Relaxed crystal structures

NdCoAsO (P4/nmm), relaxed in r2SCAN:
{"group": "P4/nmm", "origin": 2, "cell": {"a": 4.004, "c": 8.262}, "sites": [["Nd", "2c", 0.25, 0.25, 0.3554], ["Co", "2a", 0.75, 0.25, 0], ["As", "2c", 0.25, 0.25, 0.8601], ["O", "2b", 0.75, 0.25, 0.5]]}

NdCoSiF (P4/nmm), relaxed in r2SCAN:
{"group": "P4/nmm", "origin": 2, "cell": {"a": 3.864, "c": 8.409}, "sites": [["Nd", "2c", 0.25, 0.25, 0.3092], ["Co", "2a", 0.75, 0.25, 0], ["Si", "2c", 0.25, 0.25, 0.8635], ["F", "2b", 0.75, 0.25, 0.5]]}

NdRuSiF (P4/nmm), relaxed in r2SCAN:
{"group": "P4/nmm", "origin": 2, "cell": {"a": 4.17, "c": 7.869}, "sites": [["Nd", "2c", 0.25, 0.25, 0.3134], ["Ru", "2a", 0.75, 0.25, 0], ["Si", "2c", 0.25, 0.25, 0.8617], ["F", "2b", 0.75, 0.25, 0.5]]}

NdHgAsO (P4/nmm), relaxed in r2SCAN:
{"group": "P4/nmm", "origin": 2, "cell": {"a": 4.193, "c": 9.237}, "sites": [["Nd", "2c", 0.25, 0.25, 0.379], ["Hg", "2a", 0.75, 0.25, 0], ["As", "2c", 0.25, 0.25, 0.7984], ["O", "2b", 0.75, 0.25, 0.5]]}

LiNdRuSi (P4/nmm), relaxed in r2SCAN:
{"group": "P4/nmm", "origin": 2, "cell": {"a": 4.177, "c": 10.652}, "sites": [["Nd", "2c", 0.25, 0.25, 0.2135], ["Ru", "2a", 0.75, 0.25, 0], ["Si", "2c", 0.25, 0.25, 0.8922], ["Li", "2b", 0.75, 0.25, 0.5]]}

NdRuHgSi (P4/nmm), relaxed in r2SCAN:
{"group": "P4/nmm", "origin": 2, "cell": {"a": 4.217, "c": 9.91}, "sites": [["Nd", "2c", 0.25, 0.25, 0.2321], ["Ru", "2a", 0.75, 0.25, 0], ["Si", "2c", 0.25, 0.25, 0.8869], ["Hg", "2b", 0.75, 0.25, 0.5]]}

SrNdON (P4/nmm), relaxed in r2SCAN:
{"group": "P4/nmm", "origin": 2, "cell": {"a": 5.129, "c": 5.243}, "sites": [["Nd", "2c", 0.25, 0.25, 0.4875], ["Sr", "2a", 0.75, 0.25, 0], ["O", "2c", 0.25, 0.25, 0.0202], ["N", "2b", 0.75, 0.25, 0.5]]}

BaNdON (P4/nmm), relaxed in r2SCAN:
{"group": "P4/nmm", "origin": 2, "cell": {"a": 5.16, "c": 6.104}, "sites": [["Nd", "2c", 0.25, 0.25, 0.4613], ["Ba", "2a", 0.75, 0.25, 0], ["O", "2c", 0.25, 0.25, 0.0914], ["N", "2b", 0.75, 0.25, 0.5]]}

NdAgOS (P4/nmm), relaxed in r2SCAN:
{"group": "P4/nmm", "origin": 2, "cell": {"a": 4.008, "c": 9.09}, "sites": [["Nd", "2c", 0.25, 0.25, 0.3681], ["Ag", "2a", 0.75, 0.25, 0], ["S", "2c", 0.25, 0.25, 0.8031], ["O", "2b", 0.75, 0.25, 0.5]]}

NdRuSiH (P4/nmm), relaxed in r2SCAN:
{"group": "P4/nmm", "origin": 2, "cell": {"a": 4.161, "c": 7.494}, "sites": [["Nd", "2c", 0.25, 0.25, 0.3329], ["Ru", "2a", 0.75, 0.25, 0], ["Si", "2c", 0.25, 0.25, 0.8522], ["H", "2b", 0.75, 0.25, 0.5]]}

NdEuON (P4/mmm), relaxed in r2SCAN:
{"group": "P4/mmm", "cell": {"a": 3.601, "c": 5.088}, "sites": [["Nd", "1a", 0, 0, 0], ["Eu", "1d", 0.5, 0.5, 0.5], ["O", "1b", 0, 0, 0.5], ["N", "1c", 0.5, 0.5, 0]]}

NdAcON (P4/mmm), relaxed in r2SCAN:
{"group": "P4/mmm", "cell": {"a": 3.711, "c": 5.304}, "sites": [["Nd", "1a", 0, 0, 0], ["Ac", "1d", 0.5, 0.5, 0.5], ["O", "1b", 0, 0, 0.5], ["N", "1c", 0.5, 0.5, 0]]}

NdRuGeF (P4/nmm), relaxed in r2SCAN:
{"group": "P4/nmm", "origin": 2, "cell": {"a": 4.228, "c": 7.791}, "sites": [["Nd", "2c", 0.25, 0.25, 0.3147], ["Ru", "2a", 0.75, 0.25, 0], ["Ge", "2c", 0.25, 0.25, 0.8461], ["F", "2b", 0.75, 0.25, 0.5]]}
